Relaxed structures: P63/mmc Ti(10-11) on Im-3m Nb(110)

4 cells of Ti(10-11) on 8 of Nb(110), with [2-1-1-3] along [1-13]; the film is strained by +1.1% and −2.0% in the plane and +0.5% along its normal. The learned potential PET-MAD placed the film on the substrate, for up to three pairs of terminations. DFT then relaxed up to 6 Å on each side of the interface, with the rest of the substrate held and the rest of the film rigid, and the same atoms of each slab alone.

The interface (Nb40Ti48), relaxed in r2SCAN+rVV10:
88
Lattice="0.951 5.3795 0 -11.4116 0 0 0 0 35.84" pbc="T T F"
Nb -9.512 2.686 6.575
Nb -6.659 2.686 6.575
Nb -3.806 2.686 6.575
Nb -0.954 2.686 6.575
Nb -7.61 5.376 6.575
Nb -4.757 5.376 6.575
Nb -1.904 5.376 6.575
Nb 0.949 5.376 6.575
Nb -10.463 1.343 8.801
Nb -7.61 1.343 8.801
Nb -4.757 1.343 8.801
Nb -1.904 1.343 8.801
Nb -8.561 4.033 8.801
Nb -5.708 4.033 8.801
Nb -2.855 4.033 8.801
Nb -0.002 4.033 8.801
Nb -8.559 0 11.148
Nb -5.706 0 11.148
Nb -2.853 0 11.148
Nb 0 0 11.148
Nb -9.51 2.69 11.148
Nb -6.657 2.69 11.148
Nb -3.804 2.69 11.148
Nb -0.951 2.69 11.148
Nb -1.904 1.346 13.433
Nb 0.009 4.044 13.431
Nb -10.446 1.343 13.479
Nb -7.606 1.339 13.485
Nb -4.781 1.353 13.467
Nb -8.53 4.008 13.488
Nb -5.704 4.033 13.481
Nb -2.86 4.035 13.452
Nb -11.378 0.087 15.729
Nb -0.951 2.724 15.743
Nb -1.927 5.364 15.727
Nb -9.495 2.696 15.847
Nb -3.802 2.694 15.815
Nb -7.581 5.324 15.772
Nb -4.784 5.335 15.771
Nb -6.655 2.624 15.881
Ti -2.158 1.196 17.929
Ti 0.303 4.279 17.854
Ti -4.899 1.344 17.982
Ti -8.036 1.088 18.086
Ti -10.854 1.598 18.125
Ti -2.587 3.936 18.128
Ti -8.366 3.913 18.194
Ti -5.45 4.136 18.282
Ti -6.604 1.949 20.104
Ti -0.621 3.626 20.234
Ti -4.45 0.022 20.279
Ti -9.306 2.437 20.309
Ti -4.082 2.763 20.383
Ti -6.96 4.683 20.472
Ti -9.648 5.319 20.505
Ti -1.774 1.093 20.58
Ti 0.206 2.098 22.425
Ti -2.341 3.46 22.375
Ti -4.981 4.711 22.448
Ti -8.644 0.81 22.488
Ti -3.536 0.893 22.791
Ti -6.151 2.238 22.791
Ti -8.766 3.583 22.791
Ti 0.03 4.927 22.791
Ti -10.353 0.343 24.65
Ti -1.557 1.688 24.65
Ti -4.172 3.033 24.65
Ti -6.787 4.378 24.65
Ti -5.354 0.478 25.023
Ti -7.969 1.823 25.023
Ti -10.584 3.168 25.023
Ti -1.788 4.512 25.023
Ti -3.374 1.292 26.857
Ti -5.989 2.637 26.857
Ti -8.604 3.982 26.857
Ti 0.192 5.327 26.857
Ti -7.163 0.048 27.299
Ti -9.778 1.393 27.299
Ti -0.982 2.738 27.299
Ti -3.597 4.083 27.299
Ti -5.167 0.957 28.946
Ti -7.782 2.302 28.946
Ti -10.397 3.647 28.946
Ti -1.601 4.992 28.946
Ti -0.172 1.084 29.338
Ti -2.788 2.429 29.338
Ti -5.403 3.773 29.338
Ti -8.018 5.118 29.338

The strained slab of P63/mmc Ti(10-11) alone (Ti48), relaxed in r2SCAN+rVV10:
48
Lattice="0.951 5.3795 0 -11.4116 0 0 0 0 25.6" pbc="T T F"
Ti -2.322 0.245 7.126
Ti -4.937 1.588 7.124
Ti -7.553 2.934 7.125
Ti -10.167 4.28 7.126
Ti -8.681 0.278 7.522
Ti 0.115 1.623 7.521
Ti -2.501 2.969 7.521
Ti -5.116 4.311 7.522
Ti -6.734 1.241 9.236
Ti -9.349 2.586 9.237
Ti -0.552 3.93 9.237
Ti -3.168 5.273 9.238
Ti -1.666 1.298 9.647
Ti -4.281 2.641 9.646
Ti -6.896 3.988 9.647
Ti -9.511 5.333 9.647
Ti -8.5 0.756 11.499
Ti 0.296 2.101 11.499
Ti -2.32 3.446 11.499
Ti -4.934 4.791 11.498
Ti -3.487 0.875 11.871
Ti -6.102 2.22 11.871
Ti -8.717 3.565 11.871
Ti 0.079 4.91 11.871
Ti -10.304 0.326 13.73
Ti -1.508 1.671 13.73
Ti -4.123 3.016 13.73
Ti -6.738 4.36 13.73
Ti -5.305 0.46 14.102
Ti -7.92 1.805 14.102
Ti -10.536 3.15 14.102
Ti -1.739 4.495 14.102
Ti -3.325 1.274 15.937
Ti -5.94 2.619 15.937
Ti -8.556 3.964 15.937
Ti 0.241 5.309 15.937
Ti -7.114 0.03 16.379
Ti -9.729 1.375 16.379
Ti -0.933 2.72 16.379
Ti -3.548 4.065 16.379
Ti -5.118 0.939 18.026
Ti -7.733 2.284 18.026
Ti -10.348 3.629 18.026
Ti -1.552 4.974 18.026
Ti -0.123 1.066 18.418
Ti -2.739 2.411 18.418
Ti -5.354 3.756 18.418
Ti -7.969 5.101 18.418
